Relaxed structures from a DFT study of interstitial N at the Σ7 (321)[-111] symmetric tilt grain boundary in CsCl-type NiAl

They can include metastable forms and reference structures, such as a clean host or a free molecule. Learned potentials proposed many of the starting structures, and made any amorphous part.

A periodic cell (Al102NNi102), relaxed in r2SCAN with the first 30 atoms held:
205
Lattice="8.267 -6.1864 0 6.6136 6.1864 0 0 0 26.4882" pbc="T T T"
Ni 4.889 -1.065 0.619
Ni 9.85 -1.065 0.619
Al 2.415 -1.02 0.623
Al 7.375 -1.02 0.623
Al 12.336 -1.02 0.623
Ni 6.543 5.121 0.619
Al 7.396 -4.945 1.087
Al 4.09 1.241 1.087
Al 9.05 1.241 1.087
Ni 1.607 1.285 1.193
Ni 6.567 1.285 1.193
Ni 11.527 1.285 1.193
Al 2.444 1.019 24.663
Al 7.404 1.019 24.663
Al 12.364 1.019 24.663
Ni 3.351 -1.249 24.97
Al 5.839 -1.201 24.968
Ni 8.311 -1.249 24.97
Al 10.8 -1.201 24.968
Ni 13.272 -1.249 24.97
Al 7.493 4.985 24.968
Ni 8.145 -5.233 25.117
Ni 4.839 0.953 25.117
Ni 9.799 0.953 25.117
Ni 6.596 -3.211 26.038
Al 9.125 -3.242 26.006
Al 5.818 2.944 26.006
Al 10.779 2.944 26.006
Ni 3.29 2.975 26.038
Ni 8.25 2.975 26.038
Ni 6.422 -2.785 2.057
Ni 11.385 -2.782 2.066
Al 3.986 -2.748 2.129
Al 8.95 -2.747 2.13
Al 5.643 3.437 2.135
Ni 8.079 3.401 2.064
Al 0.764 -0.508 2.792
Ni 3.258 -0.477 2.775
Al 5.723 -0.504 2.791
Ni 8.22 -0.47 2.768
Al 10.683 -0.505 2.793
Ni 13.179 -0.476 2.772
Ni 8.134 -4.521 3.512
Al 2.363 1.667 3.549
Ni 4.828 1.669 3.525
Ni 9.791 1.671 3.521
Al 12.281 1.668 3.544
Al 7.322 1.668 3.551
Ni 4.873 -2.301 4.338
Al 7.332 -2.294 4.298
Ni 9.825 -2.295 4.348
Al 12.295 -2.293 4.315
Al 8.989 3.891 4.314
Ni 6.528 3.884 4.352
Ni 1.567 -0.097 5.063
Al 4.042 -0.091 5.088
Ni 6.524 -0.092 5.064
Al 8.999 -0.083 5.074
Ni 11.485 -0.083 5.067
Al 13.959 -0.092 5.076
Ni 6.51 -4.071 5.834
Al 8.987 -4.083 5.822
Ni 3.207 2.116 5.846
Al 5.679 2.105 5.844
Al 10.643 2.119 5.845
Ni 8.16 2.125 5.857
Ni 3.215 -1.868 6.613
Al 5.694 -1.861 6.607
Ni 8.186 -1.879 6.577
Al 10.668 -1.852 6.617
Ni 4.877 4.324 6.609
Al 7.354 4.331 6.636
Al 2.356 0.336 7.337
Al 7.326 0.34 7.341
Ni 8.128 -5.835 7.356
Ni 4.831 0.33 7.399
Al 12.278 0.35 7.351
Ni 9.796 0.358 7.353
Al 7.33 -3.633 8.124
Ni 9.814 -3.625 8.111
Al 4.036 2.551 8.126
Ni 6.518 2.553 8.146
Al 8.99 2.554 8.142
Ni 4.858 -3.585 8.174
Ni 6.563 -1.442 8.862
Al 9.014 -1.42 8.867
Ni 11.523 -1.442 8.939
Al 5.73 4.784 8.924
Al 4.063 -1.406 8.96
Ni 8.237 4.76 8.958
Al 8.952 -5.407 9.585
Al 5.653 0.717 9.645
Ni 8.084 0.728 9.629
Ni 3.118 0.765 9.589
Al 10.604 0.77 9.588
Ni 13.049 0.782 9.62
Al 10.668 -3.178 10.395
Ni 8.181 -3.121 10.399
Ni 4.927 3.028 10.373
Al 7.384 3.027 10.423
Ni 9.844 3.022 10.424
Al 5.696 -3.057 10.491
Ni 9.803 -1.009 11.123
Ni 6.672 5.205 11.229
Al 12.308 -0.993 11.313
Al 2.492 -1.028 11.435
Al 7.327 -0.989 11.356
Al 7.367 -4.982 11.743
Al 4.057 1.202 11.727
Ni 11.469 1.251 11.73
Ni 1.541 1.218 11.753
Al 9.02 1.173 11.778
Ni 6.506 1.301 11.784
Ni 5.007 -0.942 12.016
Al 8.97 -2.84 12.704
Ni 11.332 -3.13 12.793
Al 4.011 -2.963 12.784
Ni 6.582 -2.948 12.807
Ni 8.144 3.245 12.77
Al 5.613 3.417 12.762
N 12.352 -1.543 13.139
Ni 8.318 -5.057 13.901
Al 2.542 0.983 13.89
Al 7.504 1.036 13.9
Ni 5.028 1.097 13.886
Ni 10.012 1.069 13.924
Al 12.468 1.058 13.9
Al 7.497 4.993 14.337
Ni 3.346 -1.279 14.436
Al 5.841 -1.22 14.372
Al 10.84 -1.202 14.351
Ni 8.355 -1.24 14.506
Ni 13.396 -1.214 14.717
Ni 6.821 -3.354 15.345
Ni 8.481 2.814 15.306
Al 9.281 -3.397 15.354
Al 5.961 2.748 15.394
Ni 3.498 2.751 15.376
Al 10.914 2.773 15.408
Al 7.528 -5.605 16.111
Ni 1.718 0.51 16.053
Al 4.214 0.507 16.06
Ni 6.676 0.486 16.058
Al 9.165 0.539 16.081
Ni 11.627 0.512 16.079
Ni 5.105 -1.654 16.8
Ni 10.08 -1.656 16.771
Al 2.6 -1.649 16.813
Al 7.578 -1.646 16.84
Ni 6.739 4.552 16.774
Al 12.517 -1.665 16.89
Al 5.902 -3.864 17.598
Ni 8.379 -3.852 17.619
Al 2.592 2.308 17.599
Ni 5.061 2.296 17.638
Al 7.551 2.321 17.577
Ni 10.022 2.315 17.623
Ni 3.409 0.098 18.333
Ni 8.361 0.112 18.343
Al 0.924 0.104 18.359
Al 5.888 0.098 18.363
Al 10.841 0.097 18.371
Ni 13.316 0.121 18.37
Al 4.237 -2.096 19.125
Ni 6.72 -2.103 19.133
Al 9.203 -2.089 19.125
Ni 11.676 -2.115 19.148
Al 5.895 4.093 19.124
Ni 8.367 4.082 19.102
Al 7.526 -4.31 19.903
Ni 9.99 -4.298 19.875
Al 4.213 1.861 19.904
Ni 6.683 1.888 19.878
Al 9.173 1.874 19.897
Ni 11.648 1.885 19.878
Al 2.6 -0.342 20.603
Al 7.563 -0.336 20.611
Al 12.521 -0.339 20.618
Ni 5.095 -0.332 20.661
Ni 10.053 -0.326 20.663
Ni 6.749 5.865 20.66
Al 5.88 -2.547 21.41
Al 10.837 -2.548 21.415
Ni 5.055 3.6 21.448
Al 7.535 3.644 21.399
Ni 8.36 -2.581 21.456
Ni 10.018 3.601 21.453
Al 9.141 -4.781 22.226
Ni 6.62 -4.75 22.171
Ni 3.312 1.433 22.17
Al 5.833 1.403 22.226
Ni 8.272 1.442 22.164
Al 10.794 1.404 22.227
Ni 1.843 -0.772 22.851
Ni 6.804 -0.77 22.854
Ni 11.765 -0.772 22.856
Al 4.265 -0.717 22.887
Al 9.225 -0.712 22.89
Al 5.92 5.47 22.887
Al 7.483 -3.125 23.738
Ni 4.999 -3.026 23.666
Ni 9.958 -3.025 23.667
Al 4.177 3.062 23.736
Al 9.136 3.062 23.736
Ni 6.652 3.164 23.66

A periodic cell (Al102NNi102), relaxed in r2SCAN with the first 30 atoms held:
205
Lattice="8.267 -6.1864 0 6.6136 6.1864 0 0 0 26.4882" pbc="T T T"
Ni 4.889 -1.065 0.619
Ni 9.85 -1.065 0.619
Al 2.415 -1.02 0.623
Al 7.375 -1.02 0.623
Al 12.336 -1.02 0.623
Ni 6.543 5.121 0.619
Al 7.396 -4.945 1.087
Al 4.09 1.241 1.087
Al 9.05 1.241 1.087
Ni 1.607 1.285 1.193
Ni 6.567 1.285 1.193
Ni 11.527 1.285 1.193
Al 2.444 1.019 24.663
Al 7.404 1.019 24.663
Al 12.364 1.019 24.663
Ni 3.351 -1.249 24.97
Al 5.839 -1.201 24.968
Ni 8.311 -1.249 24.97
Al 10.8 -1.201 24.968
Ni 13.272 -1.249 24.97
Al 7.493 4.985 24.968
Ni 8.145 -5.233 25.117
Ni 4.839 0.953 25.117
Ni 9.799 0.953 25.117
Ni 6.596 -3.211 26.038
Al 9.125 -3.242 26.006
Al 5.818 2.944 26.006
Al 10.779 2.944 26.006
Ni 3.29 2.975 26.038
Ni 8.25 2.975 26.038
Ni 6.433 -2.781 2.069
Ni 11.394 -2.784 2.064
Al 3.997 -2.744 2.135
Al 8.956 -2.746 2.137
Al 5.649 3.444 2.134
Ni 8.085 3.405 2.067
Al 0.767 -0.5 2.796
Ni 3.264 -0.467 2.768
Al 5.73 -0.506 2.794
Ni 8.223 -0.475 2.774
Al 10.686 -0.505 2.792
Ni 13.18 -0.47 2.777
Ni 8.147 -4.511 3.531
Ni 4.84 1.671 3.514
Al 7.329 1.671 3.549
Ni 9.796 1.673 3.516
Al 2.369 1.674 3.551
Al 12.292 1.673 3.55
Al 7.348 -2.288 4.324
Al 12.304 -2.292 4.312
Al 8.996 3.905 4.309
Ni 4.881 -2.296 4.357
Ni 9.842 -2.297 4.358
Ni 6.526 3.895 4.358
Ni 1.573 -0.072 5.073
Al 4.05 -0.082 5.074
Ni 6.535 -0.083 5.066
Al 9.009 -0.084 5.082
Ni 11.488 -0.082 5.058
Al 13.973 -0.083 5.088
Ni 3.216 2.122 5.849
Al 5.701 2.11 5.849
Ni 8.187 2.129 5.836
Al 10.659 2.114 5.836
Ni 6.53 -4.065 5.851
Al 9.005 -4.061 5.87
Ni 3.251 -1.863 6.598
Al 5.72 -1.856 6.628
Al 10.682 -1.858 6.624
Ni 8.206 -1.844 6.636
Ni 4.907 4.297 6.606
Al 7.377 4.334 6.619
Al 12.306 0.34 7.329
Al 2.374 0.365 7.349
Al 7.333 0.36 7.33
Ni 8.155 -5.843 7.391
Ni 4.828 0.338 7.357
Ni 9.836 0.343 7.372
Al 7.349 -3.635 8.123
Al 4.055 2.546 8.138
Al 9.03 2.578 8.127
Ni 4.859 -3.635 8.157
Ni 9.842 -3.568 8.233
Ni 6.556 2.593 8.197
Al 4.097 -1.4 8.936
Ni 6.581 -1.429 8.914
Ni 11.607 -1.445 8.856
Al 5.753 4.778 8.941
Ni 8.273 4.763 8.875
Al 9.034 -1.389 8.978
Ni 7.982 0.949 9.549
Al 8.977 -5.499 9.639
Ni 3.132 0.768 9.62
Al 5.623 0.761 9.588
Ni 13.053 0.759 9.601
Al 10.615 0.687 9.663
Ni 8.207 -3.281 10.362
Al 5.783 -3.127 10.416
Ni 4.916 3.036 10.416
Ni 9.932 3.069 10.429
Al 10.721 -3.04 10.519
Al 7.396 3.18 10.51
N 9.119 -0.301 10.586
Al 2.492 -1.003 11.381
Ni 5.075 -0.985 11.358
Al 12.467 -1.013 11.419
Al 7.53 -1.037 11.462
Ni 1.619 1.25 11.733
Ni 6.538 1.237 11.713
Al 9.071 1.257 11.735
Ni 11.568 1.31 11.746
Al 7.398 -5.007 11.751
Al 4.087 1.2 11.752
Ni 6.752 5.239 11.991
Ni 10.193 -0.898 12.213
Al 4.159 -2.84 12.745
Al 9.087 -2.959 12.768
Ni 11.612 -2.96 12.841
Ni 6.653 -2.939 12.76
Al 5.774 3.232 12.776
Ni 8.331 3.248 12.816
Al 7.511 1.022 13.849
Ni 8.342 -5.128 13.89
Al 2.541 1.027 13.89
Al 12.456 1.013 13.876
Ni 5.023 1.091 13.898
Ni 9.991 1.131 13.884
Al 5.824 -1.22 14.326
Ni 8.295 -1.298 14.399
Al 7.498 4.943 14.381
Ni 3.357 -1.272 14.509
Ni 13.297 -1.286 14.462
Al 10.806 -1.245 14.472
Ni 6.79 -3.397 15.306
Ni 8.432 2.776 15.347
Al 9.223 -3.44 15.403
Ni 3.478 2.778 15.37
Al 5.918 2.754 15.405
Al 10.879 2.771 15.386
Ni 6.662 0.486 16.018
Al 9.151 0.5 16.041
Ni 1.699 0.481 16.053
Al 4.193 0.508 16.067
Ni 11.63 0.508 16.054
Al 14.114 0.513 16.061
Al 2.587 -1.671 16.832
Ni 5.083 -1.663 16.787
Al 7.545 -1.664 16.796
Ni 10.031 -1.674 16.814
Al 12.51 -1.657 16.822
Ni 6.741 4.518 16.795
Al 5.883 -3.881 17.575
Ni 8.345 -3.882 17.627
Al 2.569 2.292 17.596
Ni 5.035 2.304 17.628
Al 7.532 2.29 17.583
Ni 10.001 2.295 17.618
Ni 3.384 0.087 18.337
Al 5.87 0.089 18.343
Ni 8.348 0.083 18.319
Ni 13.305 0.099 18.331
Al 0.905 0.089 18.357
Al 10.827 0.088 18.355
Al 4.221 -2.108 19.116
Ni 6.697 -2.117 19.106
Al 9.178 -2.107 19.126
Ni 11.657 -2.12 19.122
Al 5.873 4.083 19.12
Ni 8.347 4.065 19.118
Al 7.503 -4.328 19.895
Ni 9.975 -4.315 19.879
Al 4.197 1.854 19.898
Ni 6.666 1.874 19.863
Al 9.156 1.853 19.889
Ni 11.625 1.877 19.866
Al 2.588 -0.352 20.604
Ni 5.083 -0.34 20.65
Al 7.549 -0.349 20.597
Al 12.508 -0.347 20.602
Ni 10.044 -0.339 20.659
Ni 6.733 5.851 20.655
Al 5.869 -2.556 21.398
Ni 8.35 -2.596 21.447
Al 10.828 -2.556 21.405
Ni 5.041 3.594 21.445
Al 7.52 3.629 21.401
Ni 10.003 3.589 21.442
Ni 6.612 -4.757 22.167
Al 9.131 -4.792 22.228
Ni 3.304 1.428 22.171
Al 5.825 1.397 22.221
Ni 8.265 1.428 22.162
Al 10.786 1.397 22.222
Ni 1.838 -0.784 22.849
Ni 6.797 -0.779 22.847
Ni 11.758 -0.776 22.849
Al 4.26 -0.728 22.88
Al 9.218 -0.724 22.884
Al 5.912 5.461 22.883
Al 7.479 -3.126 23.735
Ni 4.996 -3.029 23.662
Ni 9.954 -3.028 23.664
Al 4.173 3.06 23.734
Al 9.133 3.058 23.733
Ni 6.649 3.158 23.662

A periodic cell (Al102NNi102), relaxed in r2SCAN with the first 30 atoms held:
205
Lattice="8.267 -6.1864 0 6.6136 6.1864 0 0 0 26.4882" pbc="T T T"
Ni 4.889 -1.065 0.619
Ni 9.85 -1.065 0.619
Al 2.415 -1.02 0.623
Al 7.375 -1.02 0.623
Al 12.336 -1.02 0.623
Ni 6.543 5.121 0.619
Al 7.396 -4.945 1.087
Al 4.09 1.241 1.087
Al 9.05 1.241 1.087
Ni 1.607 1.285 1.193
Ni 6.567 1.285 1.193
Ni 11.527 1.285 1.193
Al 2.444 1.019 24.663
Al 7.404 1.019 24.663
Al 12.364 1.019 24.663
Ni 3.351 -1.249 24.97
Al 5.839 -1.201 24.968
Ni 8.311 -1.249 24.97
Al 10.8 -1.201 24.968
Ni 13.272 -1.249 24.97
Al 7.493 4.985 24.968
Ni 8.145 -5.233 25.117
Ni 4.839 0.953 25.117
Ni 9.799 0.953 25.117
Ni 6.596 -3.211 26.038
Al 9.125 -3.242 26.006
Al 5.818 2.944 26.006
Al 10.779 2.944 26.006
Ni 3.29 2.975 26.038
Ni 8.25 2.975 26.038
Ni 6.433 -2.783 2.066
Ni 11.394 -2.782 2.069
Al 3.997 -2.746 2.136
Al 8.957 -2.745 2.133
Al 5.653 3.442 2.139
Ni 8.088 3.405 2.074
Al 0.77 -0.505 2.797
Ni 3.265 -0.475 2.777
Al 5.73 -0.503 2.795
Ni 8.225 -0.47 2.775
Al 10.69 -0.502 2.796
Ni 13.186 -0.469 2.772
Ni 8.148 -4.515 3.521
Ni 4.837 1.67 3.523
Ni 9.802 1.673 3.528
Al 2.372 1.669 3.553
Al 7.333 1.671 3.558
Al 12.293 1.672 3.552
Al 7.348 -2.29 4.312
Al 12.307 -2.289 4.315
Al 9.004 3.896 4.324
Ni 4.89 -2.3 4.354
Ni 9.84 -2.296 4.351
Ni 6.537 3.891 4.367
Ni 1.58 -0.086 5.073
Al 4.054 -0.087 5.09
Ni 6.536 -0.091 5.07
Al 9.016 -0.081 5.089
Ni 11.498 -0.078 5.069
Al 13.975 -0.082 5.081
Ni 6.531 -4.059 5.849
Al 9.008 -4.073 5.847
Al 5.698 2.108 5.845
Ni 3.221 2.12 5.853
Ni 8.187 2.127 5.862
Al 10.662 2.118 5.864
Ni 3.247 -1.862 6.617
Al 5.719 -1.854 6.637
Ni 8.209 -1.875 6.601
Al 10.682 -1.849 6.613
Ni 4.91 4.323 6.604
Al 7.383 4.341 6.649
Al 7.338 0.344 7.339
Al 12.299 0.365 7.346
Ni 8.143 -5.826 7.368
Al 2.372 0.347 7.354
Ni 4.843 0.342 7.392
Ni 9.806 0.346 7.396
Al 7.359 -3.623 8.143
Al 4.06 2.564 8.135
Ni 6.526 2.571 8.148
Al 9.018 2.566 8.147
Ni 4.886 -3.581 8.204
Ni 9.844 -3.585 8.173
Ni 6.617 -1.429 8.918
Ni 11.569 -1.426 8.859
Al 5.757 4.788 8.935
Al 4.09 -1.384 8.975
Al 9.054 -1.403 8.954
Ni 8.258 4.772 8.992
Al 8.976 -5.422 9.594
Al 5.67 0.733 9.627
Al 10.63 0.725 9.631
Ni 3.144 0.818 9.59
Ni 8.094 0.753 9.591
Ni 13.064 0.777 9.621
Ni 8.226 -3.171 10.419
Al 7.425 3.024 10.413
Ni 9.907 3.023 10.415
Ni 4.933 3.05 10.416
Al 5.756 -3.051 10.498
Al 10.705 -3.033 10.472
Al 12.374 -1.003 11.313
Ni 6.699 5.151 11.309
Al 2.541 -1.011 11.44
Al 7.491 -1.023 11.428
Al 4.09 1.213 11.719
Ni 6.573 1.242 11.733
Al 9.049 1.213 11.727
Ni 1.624 1.277 11.699
Ni 11.54 1.263 11.729
Al 7.419 -5.04 11.761
Ni 5.096 -0.946 11.909
Ni 10.058 -0.921 11.964
Al 5.766 3.276 12.723
Ni 6.632 -3.009 12.815
Al 4.089 -2.945 12.756
Al 9.085 -2.908 12.762
Ni 11.622 -2.942 12.786
Ni 8.23 3.254 12.763
N 14.09 -0.371 13.134
Al 12.511 0.91 13.845
Ni 8.4 -4.899 13.912
Al 7.506 1.017 13.863
Al 2.554 1.078 13.862
Ni 5.025 1.056 13.86
Ni 10.011 1.057 13.868
Al 7.385 5.046 14.236
Al 5.799 -1.249 14.34
Ni 3.278 -1.271 14.361
Al 10.742 -1.258 14.383
Ni 13.148 -1.443 14.534
Ni 8.275 -1.276 14.451
Ni 6.748 -3.426 15.337
Ni 8.427 2.821 15.262
Al 9.222 -3.379 15.437
Al 5.91 2.726 15.379
Al 10.865 2.747 15.372
Ni 3.464 2.769 15.36
Ni 1.677 0.494 15.996
Al 4.174 0.49 16.033
Ni 6.641 0.469 16.013
Al 9.14 0.526 16.041
Ni 11.625 0.483 16.018
Al 14.104 0.537 16.099
Ni 6.727 4.537 16.72
Al 2.572 -1.654 16.778
Ni 5.066 -1.682 16.777
Al 7.527 -1.663 16.812
Ni 10.021 -1.641 16.819
Al 12.491 -1.673 16.852
Al 7.524 2.308 17.544
Al 5.862 -3.886 17.586
Ni 8.33 -3.865 17.65
Al 2.56 2.292 17.59
Ni 5.03 2.28 17.619
Ni 9.988 2.319 17.602
Al 0.898 0.089 18.331
Ni 3.378 0.081 18.314
Al 5.858 0.08 18.335
Ni 8.332 0.104 18.312
Al 10.816 0.105 18.348
Ni 13.286 0.098 18.35
Al 4.211 -2.107 19.11
Ni 6.692 -2.119 19.127
Al 9.174 -2.093 19.128
Ni 11.651 -2.116 19.122
Al 5.873 4.08 19.094
Ni 8.341 4.072 19.087
Ni 6.664 1.874 19.843
Al 7.497 -4.331 19.902
Ni 9.965 -4.31 19.866
Al 4.191 1.851 19.886
Al 9.151 1.863 19.878
Ni 11.623 1.876 19.875
Al 2.582 -0.352 20.59
Ni 5.078 -0.344 20.646
Al 7.544 -0.342 20.596
Al 12.503 -0.349 20.608
Ni 6.731 5.845 20.643
Ni 10.038 -0.329 20.657
Al 5.862 -2.556 21.405
Ni 8.342 -2.591 21.446
Al 10.822 -2.555 21.402
Ni 5.039 3.591 21.431
Al 7.518 3.629 21.385
Ni 10.001 3.591 21.44
Ni 6.609 -4.758 22.171
Al 9.129 -4.792 22.22
Ni 3.3 1.428 22.156
Al 5.824 1.398 22.21
Ni 8.264 1.433 22.156
Al 10.782 1.399 22.225
Ni 1.835 -0.784 22.842
Ni 6.794 -0.775 22.846
Ni 11.755 -0.778 22.851
Al 4.255 -0.723 22.88
Al 9.215 -0.722 22.883
Al 5.911 5.456 22.878
Al 7.478 -3.126 23.735
Ni 4.993 -3.028 23.664
Ni 9.953 -3.029 23.661
Al 4.173 3.059 23.729
Al 9.131 3.061 23.731
Ni 6.648 3.158 23.655

A periodic cell (Al102NNi102), relaxed in r2SCAN with the first 30 atoms held:
205
Lattice="8.267 -6.1864 0 6.6136 6.1864 0 0 0 26.4882" pbc="T T T"
Ni 4.889 -1.065 0.619
Ni 9.85 -1.065 0.619
Al 2.415 -1.02 0.623
Al 7.375 -1.02 0.623
Al 12.336 -1.02 0.623
Ni 6.543 5.121 0.619
Al 7.396 -4.945 1.087
Al 4.09 1.241 1.087
Al 9.05 1.241 1.087
Ni 1.607 1.285 1.193
Ni 6.567 1.285 1.193
Ni 11.527 1.285 1.193
Al 2.444 1.019 24.663
Al 7.404 1.019 24.663
Al 12.364 1.019 24.663
Ni 3.351 -1.249 24.97
Al 5.839 -1.201 24.968
Ni 8.311 -1.249 24.97
Al 10.8 -1.201 24.968
Ni 13.272 -1.249 24.97
Al 7.493 4.985 24.968
Ni 8.145 -5.233 25.117
Ni 4.839 0.953 25.117
Ni 9.799 0.953 25.117
Ni 6.596 -3.211 26.038
Al 9.125 -3.242 26.006
Al 5.818 2.944 26.006
Al 10.779 2.944 26.006
Ni 3.29 2.975 26.038
Ni 8.25 2.975 26.038
Ni 6.429 -2.785 2.059
Ni 11.398 -2.785 2.076
Al 3.996 -2.75 2.126
Al 8.962 -2.75 2.132
Al 5.653 3.436 2.138
Ni 8.088 3.399 2.061
Al 0.772 -0.514 2.793
Ni 3.267 -0.48 2.775
Al 5.732 -0.505 2.789
Ni 8.228 -0.473 2.764
Al 10.694 -0.512 2.793
Ni 13.187 -0.483 2.776
Ni 8.149 -4.529 3.514
Ni 4.846 1.665 3.53
Al 7.337 1.666 3.548
Ni 9.808 1.664 3.514
Al 12.298 1.661 3.542
Al 2.379 1.659 3.552
Ni 4.889 -2.305 4.333
Al 7.349 -2.301 4.293
Al 12.316 -2.302 4.327
Al 9.006 3.883 4.307
Ni 9.848 -2.311 4.356
Ni 6.546 3.874 4.361
Ni 1.589 -0.114 5.066
Al 4.065 -0.095 5.084
Ni 6.546 -0.092 5.058
Al 9.018 -0.094 5.061
Ni 11.506 -0.09 5.065
Al 13.979 -0.105 5.082
Ni 6.54 -4.08 5.837
Al 9.011 -4.104 5.822
Ni 8.193 2.117 5.845
Al 10.674 2.112 5.832
Ni 3.233 2.103 5.861
Al 5.708 2.101 5.861
Ni 3.253 -1.885 6.591
Al 5.728 -1.863 6.596
Ni 8.216 -1.897 6.558
Al 10.704 -1.866 6.626
Ni 4.902 4.316 6.633
Al 7.382 4.311 6.645
Al 2.386 0.309 7.338
Al 7.354 0.335 7.334
Ni 9.823 0.356 7.312
Ni 8.157 -5.865 7.369
Ni 4.857 0.323 7.394
Al 12.31 0.338 7.352
Al 7.369 -3.657 8.126
Ni 9.844 -3.669 8.104
Al 9.031 2.548 8.141
Ni 4.901 -3.582 8.153
Al 4.081 2.537 8.153
Ni 6.563 2.552 8.191
Ni 6.601 -1.464 8.846
Al 9.049 -1.453 8.81
Ni 11.583 -1.452 8.961
Al 4.105 -1.418 8.957
Ni 8.267 4.733 8.962
Al 5.763 4.762 8.965
Al 10.657 0.795 9.538
Al 8.976 -5.458 9.602
Ni 3.138 0.723 9.587
Al 5.701 0.707 9.629
Ni 8.154 0.686 9.617
Ni 13.088 0.761 9.627
Ni 8.264 -3.175 10.405
Al 10.742 -3.216 10.387
Al 7.451 3.012 10.45
Ni 9.919 3.035 10.437
Al 5.774 -3.076 10.48
Ni 4.959 3.048 10.455
Ni 9.841 -0.929 10.957
Al 7.418 -1.021 11.323
Ni 6.658 5.172 11.394
Al 12.291 -1.062 11.482
Al 2.516 -1.037 11.455
Al 4.104 1.142 11.705
Ni 1.565 1.213 11.735
Ni 11.517 1.246 11.706
Al 7.38 -5.004 11.756
Ni 6.581 1.226 11.754
Al 9.074 1.165 11.773
Ni 5.088 -0.984 11.902
N 10.707 -1.657 12.559
Al 9.166 -2.797 12.701
Al 4.152 -2.956 12.779
Ni 6.754 -2.915 12.819
Ni 8.309 3.221 12.797
Al 5.871 3.3 12.753
Ni 3.553 3.029 12.921
Ni 8.347 -4.998 13.885
Al 2.547 1.022 13.876
Al 7.518 1.018 13.899
Ni 5.033 1.104 13.878
Al 12.46 1.089 13.884
Ni 9.979 1.212 13.953
Al 5.822 -1.214 14.347
Al 7.464 5.013 14.294
Ni 3.33 -1.277 14.406
Al 10.772 -1.143 14.386
Ni 13.287 -1.25 14.519
Ni 8.27 -1.274 14.607
Ni 8.408 2.841 15.338
Ni 6.756 -3.368 15.375
Al 9.214 -3.382 15.394
Ni 3.45 2.798 15.385
Al 5.894 2.781 15.386
Al 10.87 2.817 15.432
Ni 1.685 0.523 16.025
Al 4.179 0.522 16.05
Ni 6.632 0.507 16.047
Ni 11.617 0.538 16.049
Al 14.109 0.545 16.048
Al 9.132 0.55 16.081
Al 2.572 -1.626 16.81
Ni 5.066 -1.631 16.817
Ni 10.035 -1.632 16.8
Al 12.499 -1.636 16.828
Ni 6.73 4.551 16.775
Al 7.525 -1.639 16.874
Al 5.864 -3.86 17.608
Ni 8.328 -3.864 17.633
Al 2.553 2.316 17.594
Ni 5.023 2.317 17.622
Al 7.511 2.327 17.579
Ni 9.979 2.338 17.639
Al 0.897 0.109 18.345
Ni 3.375 0.109 18.328
Ni 8.335 0.127 18.349
Ni 13.299 0.117 18.327
Al 5.855 0.114 18.365
Al 10.818 0.118 18.358
Al 4.21 -2.081 19.132
Ni 6.688 -2.098 19.148
Al 9.173 -2.083 19.128
Ni 11.643 -2.095 19.113
Al 5.864 4.102 19.112
Ni 8.338 4.091 19.111
Al 7.496 -4.314 19.902
Ni 9.963 -4.297 19.869
Al 4.188 1.875 19.893
Ni 6.657 1.9 19.868
Al 9.148 1.882 19.903
Ni 11.618 1.895 19.882
Al 2.581 -0.333 20.602
Al 7.542 -0.327 20.613
Al 12.502 -0.334 20.602
Ni 5.077 -0.322 20.667
Ni 10.036 -0.316 20.661
Ni 6.728 5.863 20.651
Ni 8.343 -2.58 21.449
Al 5.861 -2.541 21.417
Al 10.823 -2.541 21.401
Ni 5.038 3.608 21.442
Al 7.516 3.648 21.402
Ni 9.998 3.608 21.456
Al 9.128 -4.78 22.223
Ni 6.605 -4.748 22.17
Ni 3.3 1.442 22.164
Al 5.821 1.412 22.222
Ni 8.261 1.444 22.168
Al 10.78 1.408 22.23
Ni 11.756 -0.77 22.85
Ni 1.835 -0.768 22.851
Ni 6.796 -0.762 22.856
Al 4.256 -0.71 22.89
Al 9.218 -0.713 22.888
Al 5.91 5.471 22.884
Al 7.478 -3.122 23.736
Ni 4.992 -3.026 23.669
Ni 9.953 -3.023 23.661
Al 4.17 3.066 23.733
Al 9.13 3.065 23.738
Ni 6.647 3.163 23.664
